Relaxed structures: Pm-3m PaIr3(100) on Fm-3m Co(100)

2 cells of PaIr3(100) on 5 of Co(100), with [01-1] along [01-3]; the film is strained by −3.3% and −3.3% in the plane and +3.0% along its normal. The learned potential PET-MAD placed the film on the substrate, for up to three pairs of terminations. DFT then relaxed up to 6 Å on each side of the interface, with the rest of the substrate held and the rest of the film rigid, and the same atoms of each slab alone.

The interface (35 Co, 18 Ir and 6 Pa atoms), relaxed in r2SCAN+rVV10:
59
Lattice="2.4765 4.953 0 -4.953 2.4765 0 0 0 38.4" pbc="T T F"
Co 0 0 7.606
Co -2.477 2.477 7.606
Co 0 2.477 7.606
Co -2.477 4.953 7.606
Co 0 4.953 7.606
Co -1.238 1.238 9.357
Co -3.715 3.715 9.357
Co -1.238 3.715 9.357
Co 1.238 3.715 9.357
Co -1.238 6.191 9.357
Co 0 0 11.108
Co -2.477 2.477 11.108
Co 0 2.477 11.108
Co -2.477 4.953 11.108
Co 0 4.953 11.108
Co -1.238 1.238 12.86
Co -3.715 3.715 12.86
Co -1.238 3.715 12.86
Co 1.238 3.715 12.86
Co -1.238 6.191 12.86
Co -4.947 2.474 14.603
Co -2.47 2.479 14.604
Co 0.001 2.471 14.611
Co -2.48 4.948 14.606
Co -0.003 4.949 14.599
Co 1.247 3.733 16.343
Co -1.228 6.188 16.339
Co -1.26 1.211 16.353
Co -3.715 3.706 16.364
Co -1.231 3.716 16.355
Co -0.002 2.456 18.011
Co -2.45 4.968 18.043
Co -2.477 2.475 18.079
Co -0.017 4.962 18.149
Co -2.458 7.391 18.103
Ir -1.056 1.292 19.936
Ir 1.104 3.515 19.936
Ir -1.218 6.369 20.172
Ir -2.175 3.792 20.277
Pa -4.24 3.332 22.145
Pa -0.313 4.456 22.201
Ir -1.746 2.067 22.378
Ir -2.807 5.691 22.367
Ir 0.197 2.63 24.385
Ir -2.28 3.882 24.386
Ir 1.442 5.108 24.378
Ir -1.033 6.353 24.39
Ir -1.657 2.016 26.449
Ir -2.895 5.731 26.449
Pa -4.134 3.253 26.453
Pa -0.419 4.491 26.453
Ir 0.203 2.635 28.554
Ir -2.275 3.874 28.553
Ir 1.44 5.113 28.553
Ir -1.035 6.35 28.554
Ir -1.655 2.013 30.514
Ir -2.893 5.728 30.514
Pa -4.132 3.252 30.788
Pa -0.417 4.491 30.788

The strained slab of Pm-3m PaIr3(100) alone (18 Ir and 6 Pa atoms), relaxed in r2SCAN+rVV10:
24
Lattice="2.4765 4.953 0 -4.953 2.4765 0 0 0 24" pbc="T T F"
Ir -1.219 0.709 6.702
Ir 0.759 2.815 6.703
Ir -2.088 3.313 6.703
Ir -1.59 6.159 6.702
Pa -4.13 3.247 8.66
Pa -0.414 4.487 8.66
Ir -1.653 2.01 8.956
Ir -2.891 5.724 8.956
Ir 0.204 2.628 10.925
Ir -2.272 3.868 10.925
Ir 1.443 5.104 10.925
Ir -1.033 6.344 10.925
Ir -1.652 2.011 12.99
Pa -4.13 3.247 12.995
Pa -0.415 4.485 12.995
Ir -2.891 5.725 12.99
Ir 0.207 2.629 15.095
Ir -2.271 3.869 15.094
Ir 1.444 5.107 15.094
Ir -1.031 6.344 15.095
Ir -1.651 2.008 17.056
Ir -2.889 5.722 17.056
Pa -4.128 3.247 17.33
Pa -0.413 4.485 17.33

The interface (35 Co, 18 Ir and 6 Pa atoms), relaxed in r2SCAN+rVV10:
59
Lattice="2.4765 4.953 0 -4.953 2.4765 0 0 0 38.4" pbc="T T F"
Co 0 0 7.65
Co -2.477 2.477 7.65
Co 0 2.477 7.65
Co -2.477 4.953 7.65
Co 0 4.953 7.65
Co -1.238 1.238 9.402
Co -3.715 3.715 9.402
Co -1.238 3.715 9.402
Co 1.238 3.715 9.402
Co -1.238 6.191 9.402
Co 0 0 11.153
Co -2.477 2.477 11.153
Co 0 2.477 11.153
Co -2.477 4.953 11.153
Co 0 4.953 11.153
Co -1.238 1.238 12.904
Co -3.715 3.715 12.904
Co -1.238 3.715 12.904
Co 1.238 3.715 12.904
Co -1.238 6.191 12.904
Co -2.473 2.488 14.649
Co -0.014 2.477 14.649
Co 0 4.945 14.649
Co -2.469 4.952 14.649
Co -4.949 2.476 14.662
Co -1.249 1.262 16.376
Co -3.698 3.738 16.371
Co -1.239 3.728 16.448
Co 1.207 3.696 16.361
Co -1.2 6.166 16.365
Co -2.461 7.4 17.921
Co 0.01 2.442 18.146
Co -2.514 2.455 18.136
Co -2.538 4.996 18.148
Co 0.068 4.992 18.196
Pa 0.016 0.26 20.34
Ir 1.222 2.746 20.444
Pa -1.267 3.95 20.413
Ir -2.478 1.468 20.468
Ir -0.64 2.1 22.52
Ir -3.111 3.363 22.521
Ir 0.622 4.567 22.522
Ir -1.851 5.833 22.526
Pa -0.006 0.25 24.599
Ir -2.481 1.49 24.603
Ir 1.233 2.728 24.603
Pa -1.242 3.967 24.591
Ir -0.624 2.108 26.677
Ir -3.101 3.347 26.674
Ir 0.614 4.585 26.674
Ir -1.862 5.823 26.677
Ir -2.481 1.484 28.738
Ir 1.234 2.722 28.738
Pa -0.008 0.246 28.83
Pa -1.246 3.961 28.83
Ir -0.617 2.107 30.761
Ir -3.096 3.338 30.762
Ir 0.619 4.576 30.762
Ir -1.855 5.822 30.761

The strained slab of Pm-3m PaIr3(100) alone (18 Ir and 6 Pa atoms), relaxed in r2SCAN+rVV10:
24
Lattice="2.4765 4.953 0 -4.953 2.4765 0 0 0 24" pbc="T T F"
Pa 0 0.252 6.798
Pa -1.238 3.966 6.798
Ir -2.476 1.49 7.047
Ir 1.238 2.728 7.047
Ir -0.619 2.11 9.029
Ir -3.095 3.348 9.029
Ir 0.619 4.586 9.029
Ir -1.857 5.824 9.029
Pa 0 0.252 11.086
Ir -2.476 1.491 11.099
Ir 1.238 2.729 11.099
Pa -1.238 3.967 11.086
Ir -0.619 2.11 13.167
Ir -3.096 3.348 13.164
Ir 0.619 4.587 13.164
Ir -1.857 5.824 13.167
Ir -2.476 1.485 15.229
Ir 1.239 2.724 15.229
Pa -0.002 0.247 15.32
Pa -1.24 3.962 15.32
Ir -0.612 2.108 17.252
Ir -3.09 3.339 17.252
Ir 0.625 4.578 17.252
Ir -1.85 5.823 17.252
